Relaxed structures from a DFT study of an O vacancy near the interface of SiO2 on the polar faces of GaN

They can include metastable forms and reference structures, such as a clean host or a free molecule. Learned potentials proposed many of the starting structures, and made any amorphous part.

A periodic cell (Ga79H6N75O72Si33, charge +1, net moment 1 μB), relaxed in r2SCAN:
265
Lattice="11.4786 0 0 -0.4415 11.4701 0 0.483 -0.349 25.1699" pbc="T T T"
N 2.278 8.902 0.412
N 8.44 7.226 0.524
N 4.582 11.151 0.606
N 9.373 4.212 0.705
N 3.205 5.772 0.712
N 0.104 6.518 0.711
N 5.387 8.047 0.68
N 1.884 0.497 0.815
N 0.999 3.502 0.845
N 6.239 4.915 0.759
N 10.697 9.598 0.819
N 7.708 10.382 0.838
N 10.3 1.213 0.903
N 7.189 1.954 0.901
N 4.097 2.754 0.972
Ga 4.058 9.385 1.224
Ga 8.006 5.457 1.29
Ga 1.864 7.097 1.268
Ga 10.237 7.769 1.263
Ga 7.181 8.577 1.334
Ga 1.009 10.134 1.327
Ga 6.752 0.146 1.398
Ga 3.707 0.918 1.367
Ga 8.967 2.461 1.446
Ga 2.75 4.029 1.443
Ga 11.113 4.771 1.369
Ga 4.982 6.235 1.379
Ga 0.551 1.735 1.495
Ga 5.869 3.214 1.532
Ga 9.438 10.917 1.503
N 1.886 7.076 3.244
N 10.239 7.801 3.244
N 4.077 9.344 3.216
N 6.741 0.144 3.349
N 3.666 0.915 3.333
N 11.137 4.75 3.32
N 8.049 5.518 3.267
N 4.974 6.282 3.315
N 7.176 8.56 3.281
N 1.01 10.1 3.275
N 0.574 1.701 3.412
N 8.943 2.461 3.393
N 5.858 3.214 3.442
N 2.755 4.005 3.371
N 9.406 10.869 3.42
Ga 0.109 6.548 3.91
Ga 8.495 7.284 3.944
Ga 5.401 8.073 3.929
Ga 2.337 8.842 3.934
Ga 1.9 0.404 3.974
Ga 10.28 1.193 4.031
Ga 7.182 1.924 4.018
Ga 4.073 2.706 4.009
Ga 0.989 3.498 4.001
Ga 9.367 4.262 3.973
Ga 6.304 5.02 3.99
Ga 3.204 5.797 3.953
Ga 10.73 9.564 3.952
Ga 7.624 10.337 3.981
Ga 4.533 11.103 3.967
N 1.888 0.396 5.922
N 0.991 3.477 5.93
N 9.366 4.259 5.92
N 6.297 5.017 5.933
N 3.221 5.779 5.896
N 0.121 6.537 5.879
N 8.498 7.292 5.904
N 5.418 8.065 5.898
N 2.343 8.844 5.893
N 10.742 9.571 5.901
N 7.629 10.336 5.932
N 4.539 11.104 5.927
N 10.281 1.177 5.974
N 7.168 1.929 5.951
N 4.07 2.708 5.956
Ga 8.934 2.465 6.546
Ga 11.142 4.745 6.537
Ga 1.9 7.053 6.51
Ga 10.264 7.804 6.541
Ga 6.75 0.142 6.575
Ga 3.646 0.907 6.562
Ga 0.589 1.687 6.573
Ga 5.852 3.23 6.563
Ga 2.744 4.01 6.562
Ga 8.048 5.522 6.598
Ga 4.976 6.286 6.578
Ga 7.181 8.559 6.577
Ga 4.106 9.324 6.578
Ga 1.01 10.095 6.579
Ga 9.409 10.832 6.552
N 1.928 7.05 8.437
N 6.763 0.141 8.531
N 3.642 0.906 8.512
N 0.605 1.674 8.528
N 8.92 2.458 8.473
N 5.843 3.232 8.51
N 2.717 4.017 8.502
N 11.138 4.72 8.481
N 4.986 6.276 8.542
N 10.261 7.803 8.494
N 7.194 8.56 8.542
N 9.433 10.815 8.501
N 8.031 5.512 8.561
N 4.126 9.319 8.552
N 1.015 10.096 8.555
Ga 10.267 1.178 9.022
Ga 0.158 6.525 9.004
Ga 7.163 1.95 9.138
Ga 4.048 2.733 9.068
Ga 9.371 4.224 9.139
Ga 2.333 8.799 9.146
Ga 4.545 11.135 9.131
Ga 1.906 0.401 9.23
Ga 0.975 3.465 9.191
Ga 6.264 4.988 9.244
Ga 3.213 5.777 9.187
Ga 8.511 7.285 9.201
Ga 5.458 8.028 9.213
Ga 10.747 9.547 9.209
Ga 7.672 10.344 9.173
N 10.235 1.185 10.9
N 0.226 6.523 10.869
N 3.988 2.76 10.953
N 7.127 1.952 11.089
N 9.357 4.205 11.082
N 3.228 5.766 11.114
N 2.374 8.799 11.095
N 7.742 10.364 11.123
N 4.538 11.149 11.116
N 0.902 3.433 11.216
N 8.512 7.265 11.178
N 5.485 8.045 11.242
N 1.93 0.406 11.287
N 6.22 4.953 11.258
N 10.795 9.487 11.255
Ga 4.13 9.338 11.484
Ga 11.108 4.845 11.607
Ga 6.801 0.156 11.709
Ga 3.747 1.045 11.736
Ga 0.438 1.576 11.707
Ga 8.923 2.413 11.674
Ga 5.722 3.117 11.722
Ga 10.35 7.597 11.669
Ga 9.542 10.907 11.676
Ga 2.719 3.998 11.798
Ga 8.018 5.448 11.778
Ga 1.893 7 11.79
Ga 7.277 8.611 11.884
Ga 1.1 10.036 11.918
Ga 4.919 6.258 11.97
O 10.633 6.053 13.062
O 10.983 0.33 13.188
O 4.886 2.021 13.206
H 2.734 3.922 13.323
H 1.672 6.939 13.298
O 8.936 1.967 13.437
O 6.223 11.281 13.452
O 8.18 5.317 13.576
O 7.436 8.908 13.684
O 1.507 9.781 13.667
O 4.835 6.306 13.809
Si 9.837 0.912 14.25
Si 9.613 5.57 14.241
Si 7.112 10.331 14.394
O 8.536 11.089 14.746
Si 4.974 2.412 14.799
O 6.06 3.639 14.844
O 10.151 4.221 14.925
O 3.233 8.062 14.858
Si 2.446 9.471 14.917
O 3.588 10.632 14.978
Si 3.942 6.63 15.113
O 3.529 2.892 15.348
O 2.798 5.469 15.303
O 9.647 6.782 15.319
O 10.572 1.655 15.486
O 0.985 3.461 15.643
O 5.473 1.198 15.74
O 6.158 10.221 15.718
Si 10.895 3.188 15.909
Si 2.486 3.999 15.899
O 7.338 5.864 16.042
Si 4.803 11.074 15.955
Si 6.774 4.32 16.13
O 1.616 9.481 16.301
Si 8.52 6.928 16.45
O 4.724 6.731 16.581
O 7.927 3.318 16.651
O 8.24 8.52 16.665
O 10.575 9.862 16.838
O 5.624 4.392 17.284
O 10.363 3.366 17.454
O 2.576 4.096 17.493
Si 0.544 9.47 17.462
Si 9.094 9.635 17.477
O 4.336 10.799 17.49
O 8.192 10.957 17.683
Si 5.231 5.857 17.872
O 9.074 6.464 17.901
Si 8.823 3.214 18.001
O 0.499 8.029 18.221
O 1.037 10.619 18.563
O 6.545 6.385 18.711
O 8.563 1.826 18.768
Si 2.703 4.762 18.93
Si 4.992 -0.159 18.993
Si 8.13 0.303 18.997
O 4.046 5.677 18.969
O 9.497 9.197 19.001
O 8.329 4.332 19.073
Si 8.082 5.933 19.07
O 4.177 1.224 19.214
O 6.554 0.102 19.261
O 1.448 5.731 19.279
Si 0.903 7.215 19.562
O 2.739 3.483 19.915
O 3.943 10.124 19.993
Si 0.958 11.073 20.098
O 2.14 8.09 20.192
O 8.893 -0.275 20.32
Si 3.297 2.035 20.307
Si 9.555 10.031 20.389
O 2.002 1.013 20.542
O 8.534 6.556 20.482
O 11.158 7.107 20.622
O 10.998 10.757 20.697
Si 2.885 9.317 20.884
Si 9.7 7.3 21.312
O 9.375 8.88 21.476
O 4.189 2.3 21.607
O 5.322 0.056 22.375
O 3.19 8.962 22.406
Si 4.892 1.529 22.833
O 9.641 6.735 22.842
O 5.679 8.976 23.382
O 4.908 4.474 23.526
O 11.067 4.602 23.538
O 2.317 5.079 23.538
O 1.107 7.688 23.482
O 6.106 2.26 23.615
O 9.758 2.254 23.615
O 8.368 4.464 23.647
O 1.085 1.218 23.714
O 6.945 6.574 23.655
O 7.785 -0.25 23.776
O 4.253 6.933 23.774
O 8.299 8.633 23.838
Si 2.262 8.742 23.789
O 1.683 10.277 23.764
Ga 5.599 10.711 23.81
O 9.902 10.66 23.8
O 3.654 1.17 23.89
Ga 0.751 5.925 23.932
Ga 6.608 4.05 23.992
Si 8.505 7.043 23.962
Ga 10.824 0.91 24.109
Si 9.789 3.792 24.054
Si 3.763 5.402 24.089
Si 5.713 7.581 24.084
Si 2.308 0.35 24.235
Si 8.44 10.172 24.239
H 7.637 1.583 25.045
H 1.489 3.106 24.991
H 11.111 9.371 24.973
H 4.65 2.435 25.128

A periodic cell (Ga79H6N75O72Si33, charge +2), relaxed in r2SCAN:
265
Lattice="11.4786 0 0 -0.4415 11.4701 0 0.483 -0.349 25.1699" pbc="T T T"
N 2.325 8.87 0.432
N 8.475 7.212 0.525
N 4.617 11.133 0.614
N 9.41 4.194 0.692
N 6.274 4.893 0.745
N 3.244 5.742 0.717
N 0.142 6.498 0.712
N 5.427 8.03 0.694
N 1.915 0.46 0.797
N 1.036 3.476 0.838
N 10.736 9.579 0.812
N 7.741 10.371 0.839
N 10.337 1.195 0.897
N 7.226 1.937 0.892
N 4.137 2.73 0.97
Ga 4.104 9.367 1.248
Ga 8.041 5.436 1.287
Ga 1.903 7.063 1.286
Ga 10.275 7.75 1.269
Ga 7.22 8.564 1.347
Ga 1.044 10.107 1.34
Ga 6.788 0.134 1.411
Ga 3.738 0.897 1.374
Ga 9.004 2.446 1.445
Ga 2.787 4.001 1.449
Ga 11.148 4.747 1.371
Ga 5.023 6.21 1.386
Ga 0.59 1.71 1.493
Ga 5.908 3.196 1.532
Ga 9.474 10.9 1.505
N 1.923 7.059 3.249
N 10.275 7.787 3.244
N 4.115 9.329 3.225
N 3.698 0.898 3.334
N 11.172 4.733 3.32
N 8.085 5.502 3.263
N 5.013 6.265 3.316
N 7.214 8.548 3.287
N 1.045 10.083 3.28
N 6.778 0.132 3.355
N 0.61 1.685 3.408
N 8.98 2.446 3.389
N 5.897 3.199 3.44
N 2.791 3.987 3.373
N 9.442 10.856 3.419
Ga 0.143 6.532 3.914
Ga 8.531 7.268 3.949
Ga 5.44 8.057 3.937
Ga 2.373 8.826 3.941
Ga 1.933 0.39 3.981
Ga 10.315 1.18 4.035
Ga 7.221 1.913 4.026
Ga 4.113 2.691 4.01
Ga 1.024 3.481 4.005
Ga 9.401 4.246 3.977
Ga 6.342 5.004 3.995
Ga 3.243 5.781 3.957
Ga 10.762 9.55 3.96
Ga 7.662 10.325 3.99
Ga 4.57 11.091 3.975
N 1.92 0.389 5.928
N 1.024 3.467 5.936
N 9.397 4.245 5.924
N 6.334 5.007 5.937
N 3.258 5.773 5.895
N 0.154 6.529 5.877
N 8.531 7.279 5.906
N 5.454 8.056 5.901
N 2.378 8.834 5.894
N 10.772 9.564 5.906
N 7.665 10.328 5.937
N 4.575 11.095 5.929
N 10.316 1.169 5.977
N 7.208 1.921 5.958
N 4.111 2.699 5.953
Ga 11.171 4.741 6.535
Ga 1.933 7.043 6.511
Ga 10.296 7.795 6.544
Ga 6.787 0.134 6.582
Ga 3.683 0.9 6.557
Ga 0.618 1.678 6.582
Ga 8.972 2.453 6.563
Ga 5.892 3.22 6.57
Ga 2.786 4.002 6.551
Ga 8.083 5.511 6.607
Ga 5.014 6.277 6.58
Ga 7.217 8.551 6.582
Ga 4.141 9.315 6.58
Ga 1.042 10.083 6.577
Ga 9.442 10.828 6.564
N 1.957 7.045 8.438
N 6.798 0.138 8.535
N 3.68 0.906 8.505
N 0.635 1.675 8.549
N 8.959 2.445 8.496
N 5.883 3.226 8.517
N 2.766 4.019 8.487
N 11.163 4.727 8.477
N 5.024 6.274 8.542
N 10.289 7.799 8.494
N 7.229 8.555 8.546
N 1.046 10.089 8.55
N 9.462 10.819 8.514
N 8.067 5.502 8.574
N 4.158 9.314 8.552
Ga 0.186 6.529 9.011
Ga 10.297 1.167 9.063
Ga 4.086 2.732 9.066
Ga 1.021 3.494 9.147
Ga 2.366 8.794 9.144
Ga 4.579 11.132 9.126
Ga 1.951 0.387 9.202
Ga 7.197 1.942 9.155
Ga 9.404 4.213 9.157
Ga 3.251 5.78 9.179
Ga 8.542 7.281 9.209
Ga 5.493 8.027 9.215
Ga 10.772 9.544 9.208
Ga 7.701 10.338 9.187
Ga 6.295 4.985 9.25
N 0.25 6.529 10.881
N 10.297 1.174 10.971
N 4.023 2.762 10.952
N 7.162 1.943 11.11
N 9.39 4.186 11.105
N 3.264 5.779 11.104
N 2.401 8.805 11.095
N 7.761 10.363 11.132
N 4.561 11.154 11.101
N 0.964 3.49 11.163
N 8.539 7.262 11.192
N 5.513 8.05 11.243
N 10.813 9.481 11.219
N 1.968 0.407 11.287
N 6.244 4.957 11.272
Ga 0.546 1.66 11.521
Ga 4.159 9.347 11.475
Ga 11.134 4.855 11.613
Ga 6.821 0.145 11.725
Ga 3.786 1.047 11.739
Ga 8.957 2.395 11.73
Ga 5.756 3.116 11.722
Ga 10.376 7.61 11.664
Ga 9.553 10.872 11.741
Ga 2.771 4.019 11.788
Ga 8.047 5.443 11.783
Ga 1.925 7.006 11.788
Ga 7.299 8.613 11.898
Ga 1.096 10.03 11.889
Ga 4.942 6.275 11.972
O 10.665 6.02 13.092
O 4.873 2.008 13.216
O 10.739 0 13.347
H 2.752 3.926 13.314
H 1.729 6.913 13.298
O 6.125 11.203 13.447
O 8.879 1.888 13.474
O 8.19 5.299 13.582
O 1.414 9.691 13.639
O 7.445 8.909 13.705
O 4.773 6.381 13.811
Si 9.711 0.8 14.329
Si 9.621 5.55 14.252
Si 6.996 10.285 14.438
Si 4.942 2.381 14.81
O 6.036 3.598 14.882
Si 2.327 9.459 14.913
O 10.123 4.2 14.973
O 3.123 8.06 14.999
O 3.436 10.651 14.968
O 8.292 11.133 14.986
Si 3.892 6.64 15.133
O 2.779 5.447 15.324
O 9.62 6.777 15.323
O 3.505 2.87 15.379
O 10.537 1.601 15.49
O 5.417 1.147 15.747
O 0.962 3.415 15.683
O 5.962 10.094 15.7
Si 10.866 3.13 15.915
Si 2.459 3.979 15.918
Si 4.673 11.034 15.938
O 7.325 5.804 16.062
Si 6.751 4.269 16.167
O 1.437 9.567 16.269
Si 8.481 6.902 16.442
O 4.721 6.717 16.581
O 8.109 8.48 16.648
O 7.889 3.256 16.703
O 10.365 9.941 16.834
O 5.602 4.371 17.325
Si 0.351 9.566 17.398
O 10.349 3.293 17.478
O 2.552 4.103 17.522
Si 8.879 9.651 17.451
O 4.189 10.784 17.489
O 7.923 10.928 17.715
Si 5.233 5.858 17.87
O 9.064 6.474 17.896
Si 8.811 3.181 18.034
O 0.378 8.184 18.248
O 0.826 10.814 18.461
O 6.544 6.379 18.719
O 8.571 1.793 18.831
Si 4.815 -0.061 18.942
Si 2.679 4.849 18.918
Si 7.932 0.333 19.011
O 4.039 5.732 18.974
O 9.305 9.214 18.978
O 3.899 1.258 19.132
O 8.344 4.33 19.088
Si 8.085 5.932 19.071
O 6.338 0.33 19.228
O 1.456 5.882 19.208
Si 0.835 7.321 19.534
Si 0.89 0.074 19.791
O 2.677 3.614 19.974
O 3.823 10.231 20.029
O 2.03 8.285 20.175
Si 3.167 2.127 20.288
Si 9.308 10.043 20.358
O 8.111 11.103 20.353
O 1.754 1.185 20.467
O 8.527 6.58 20.479
O 10.675 11.001 20.544
O 11.142 7.143 20.62
Si 3.137 9.12 20.897
Si 9.686 7.319 21.319
O 9.387 8.914 21.468
O 4.101 2.201 21.566
O 5.302 0.008 22.389
O 3.319 8.815 22.403
Si 4.883 1.499 22.808
O 9.656 6.745 22.836
O 5.71 8.961 23.398
O 6.12 2.247 23.526
O 4.943 4.465 23.505
O 11.089 4.61 23.517
O 2.356 5.056 23.535
O 1.185 7.662 23.473
O 9.826 2.242 23.587
O 8.398 4.432 23.628
O 1.119 1.113 23.654
O 6.976 6.559 23.661
O 1.877 10.237 23.696
O 7.813 -0.262 23.765
O 4.286 6.917 23.801
O 8.319 8.624 23.836
Si 2.36 8.676 23.827
O 9.926 10.641 23.79
Ga 5.628 10.703 23.831
O 3.673 1.194 23.899
Ga 0.794 5.902 23.943
Si 9.826 3.778 24.041
Ga 6.639 4.022 23.975
Si 8.531 7.037 23.974
Ga 10.861 0.886 24.113
Si 3.8 5.376 24.1
Si 5.751 7.566 24.106
Si 2.363 0.307 24.222
Si 8.465 10.162 24.244
H 7.68 1.557 25.036
H 1.534 3.091 24.984
H 11.144 9.349 24.967
H 4.675 2.407 25.126

A periodic cell (Ga79H6N75O72Si33, charge +2), relaxed in HSE06:
265
Lattice="11.4786 0 0 -0.4415 11.4701 0 0.483 -0.349 25.1699" pbc="T T T"
N 8.479 7.22 0.528
N 2.334 8.869 0.452
N 4.621 11.136 0.627
N 9.416 4.199 0.699
N 3.251 5.744 0.726
N 0.15 6.499 0.724
N 5.433 8.033 0.707
N 1.92 0.459 0.811
N 1.042 3.478 0.848
N 6.278 4.895 0.751
N 10.741 9.582 0.821
N 10.342 1.2 0.904
N 7.23 1.941 0.903
N 7.745 10.372 0.853
N 4.142 2.73 0.979
Ga 8.045 5.441 1.286
Ga 1.91 7.065 1.296
Ga 10.281 7.753 1.274
Ga 4.11 9.371 1.259
Ga 1.049 10.106 1.347
Ga 6.792 0.138 1.419
Ga 3.743 0.898 1.384
Ga 11.154 4.75 1.379
Ga 5.029 6.212 1.391
Ga 7.225 8.566 1.353
Ga 0.595 1.712 1.498
Ga 9.009 2.45 1.45
Ga 5.912 3.199 1.538
Ga 2.793 4.002 1.455
Ga 9.48 10.904 1.509
N 10.28 7.79 3.248
N 4.12 9.332 3.233
N 3.703 0.9 3.342
N 11.177 4.736 3.326
N 8.09 5.506 3.263
N 5.018 6.269 3.32
N 1.928 7.061 3.256
N 7.219 8.551 3.291
N 1.05 10.085 3.286
N 6.782 0.135 3.361
N 0.614 1.687 3.412
N 8.985 2.45 3.392
N 5.901 3.203 3.444
N 2.796 3.991 3.378
N 9.447 10.86 3.422
Ga 0.147 6.535 3.916
Ga 8.535 7.271 3.95
Ga 5.445 8.06 3.94
Ga 2.377 8.829 3.945
Ga 1.937 0.392 3.984
Ga 10.32 1.183 4.036
Ga 7.226 1.917 4.027
Ga 4.118 2.694 4.012
Ga 1.028 3.484 4.007
Ga 9.404 4.251 3.978
Ga 6.347 5.008 3.995
Ga 3.248 5.784 3.959
Ga 10.766 9.553 3.961
Ga 7.667 10.328 3.991
Ga 4.575 11.094 3.979
N 1.924 0.393 5.928
N 1.028 3.471 5.936
N 9.4 4.249 5.923
N 6.338 5.011 5.936
N 3.262 5.777 5.896
N 0.157 6.534 5.878
N 8.535 7.282 5.906
N 5.458 8.06 5.902
N 2.382 8.837 5.896
N 10.775 9.567 5.906
N 7.669 10.331 5.937
N 4.579 11.098 5.931
N 10.32 1.173 5.978
N 7.213 1.925 5.957
N 4.116 2.703 5.953
Ga 2.79 4.006 6.546
Ga 11.174 4.746 6.531
Ga 1.936 7.046 6.509
Ga 10.299 7.798 6.542
Ga 6.791 0.138 6.578
Ga 3.686 0.904 6.554
Ga 0.622 1.682 6.58
Ga 8.976 2.457 6.56
Ga 5.896 3.225 6.566
Ga 8.087 5.515 6.605
Ga 5.018 6.281 6.577
Ga 7.221 8.554 6.579
Ga 4.145 9.318 6.579
Ga 1.045 10.087 6.574
Ga 9.445 10.832 6.561
N 1.957 7.049 8.435
N 6.801 0.142 8.528
N 3.683 0.91 8.5
N 0.638 1.679 8.548
N 8.963 2.449 8.493
N 5.887 3.231 8.512
N 2.769 4.024 8.481
N 11.164 4.732 8.471
N 5.027 6.278 8.536
N 10.29 7.804 8.491
N 7.232 8.559 8.541
N 1.048 10.093 8.543
N 9.464 10.823 8.509
N 8.069 5.507 8.57
N 4.161 9.318 8.55
Ga 0.186 6.533 9.006
Ga 10.299 1.17 9.057
Ga 7.2 1.946 9.147
Ga 4.09 2.736 9.056
Ga 1.024 3.503 9.136
Ga 9.406 4.218 9.149
Ga 2.366 8.799 9.136
Ga 4.583 11.138 9.116
Ga 1.956 0.388 9.192
Ga 6.298 4.99 9.245
Ga 3.254 5.785 9.17
Ga 8.543 7.285 9.203
Ga 5.497 8.029 9.207
Ga 10.774 9.55 9.201
Ga 7.703 10.342 9.178
N 4.026 2.767 10.94
N 0.245 6.533 10.876
N 10.304 1.177 10.965
N 7.163 1.948 11.1
N 0.963 3.5 11.147
N 9.392 4.189 11.095
N 3.266 5.785 11.093
N 2.401 8.812 11.084
N 7.761 10.369 11.121
N 4.561 11.159 11.088
N 8.538 7.268 11.186
N 5.512 8.055 11.232
N 10.815 9.486 11.208
N 1.971 0.412 11.275
N 6.245 4.962 11.265
Ga 0.556 1.671 11.485
Ga 4.159 9.351 11.45
Ga 11.132 4.861 11.604
Ga 10.374 7.618 11.649
Ga 6.82 0.149 11.711
Ga 3.788 1.052 11.722
Ga 8.96 2.397 11.716
Ga 5.757 3.121 11.707
Ga 9.552 10.875 11.731
Ga 2.771 4.025 11.77
Ga 8.05 5.447 11.775
Ga 1.925 7.012 11.772
Ga 7.296 8.622 11.888
Ga 1.096 10.034 11.881
Ga 4.941 6.28 11.963
O 10.662 6.015 13.086
O 4.862 2.022 13.206
O 10.713 -0.021 13.345
H 2.745 3.924 13.3
H 1.725 6.917 13.288
O 6.114 11.213 13.431
O 8.887 1.891 13.457
O 8.196 5.295 13.571
O 1.418 9.684 13.628
O 7.429 8.93 13.691
O 4.75 6.391 13.801
Si 9.62 5.546 14.247
Si 9.7 0.797 14.318
Si 6.98 10.301 14.425
Si 4.922 2.379 14.802
O 6.022 3.587 14.893
Si 2.308 9.445 14.914
O 10.122 4.203 14.978
O 3.098 8.046 15.011
O 3.417 10.632 14.983
O 8.268 11.149 14.98
Si 3.876 6.632 15.127
O 2.765 5.438 15.312
O 9.604 6.769 15.32
O 3.487 2.87 15.366
O 10.533 1.599 15.473
O 5.382 1.14 15.734
O 0.951 3.408 15.69
O 5.948 10.103 15.685
Si 10.854 3.122 15.911
Si 2.445 3.976 15.912
Si 4.655 11.029 15.937
O 7.314 5.788 16.061
Si 6.738 4.256 16.175
O 1.405 9.552 16.258
Si 8.467 6.885 16.44
O 4.71 6.698 16.572
O 7.875 3.248 16.712
O 8.095 8.46 16.656
O 10.345 9.916 16.837
O 5.594 4.363 17.332
Si 0.333 9.553 17.395
O 10.334 3.271 17.474
O 2.544 4.109 17.514
Si 8.863 9.631 17.455
O 4.19 10.782 17.492
O 7.917 10.911 17.72
Si 5.226 5.851 17.864
O 9.05 6.452 17.89
Si 8.801 3.168 18.036
O 0.378 8.18 18.256
O 0.801 10.813 18.444
O 6.536 6.365 18.718
O 8.558 1.78 18.83
Si 4.816 -0.082 18.95
Si 2.675 4.845 18.911
Si 7.927 0.319 19.012
O 4.03 5.732 18.967
O 9.292 9.201 18.98
O 8.34 4.316 19.091
Si 8.076 5.916 19.068
O 6.336 0.309 19.234
O 3.901 1.232 19.156
O 1.45 5.872 19.211
Si 0.831 7.31 19.537
Si 0.868 0.079 19.767
O 2.684 3.605 19.959
O 3.831 10.199 20.025
O 2.029 8.266 20.178
Si 3.155 2.117 20.287
O 1.73 1.192 20.435
Si 9.302 10.034 20.353
O 8.108 11.094 20.352
O 8.524 6.571 20.47
O 10.666 10.997 20.524
O 11.136 7.134 20.62
Si 3.14 9.094 20.892
Si 9.678 7.313 21.312
O 9.386 8.907 21.461
O 4.064 2.191 21.581
O 5.309 0.023 22.402
O 3.318 8.805 22.397
Si 4.871 1.506 22.814
O 9.636 6.751 22.831
O 5.701 8.97 23.42
O 6.095 2.27 23.527
O 4.962 4.512 23.5
O 11.086 4.632 23.53
O 1.208 7.659 23.495
O 9.85 2.257 23.595
O 8.402 4.434 23.643
O 2.369 5.056 23.55
O 1.128 1.088 23.665
O 6.973 6.572 23.673
O 1.914 10.227 23.72
O 7.813 -0.255 23.793
O 4.274 6.941 23.828
O 8.313 8.634 23.844
Si 2.387 8.665 23.841
O 9.922 10.646 23.812
Ga 5.629 10.713 23.841
O 3.679 1.19 23.918
Ga 6.641 4.032 23.979
Ga 0.809 5.902 23.956
Si 8.527 7.049 23.978
Ga 10.868 0.889 24.12
Si 9.833 3.789 24.051
Si 3.808 5.391 24.111
Si 5.751 7.577 24.123
Si 2.375 0.296 24.238
Si 8.464 10.167 24.262
H 7.685 1.556 25.05
H 1.542 3.092 24.997
H 11.149 9.353 24.978
H 4.681 2.398 25.136
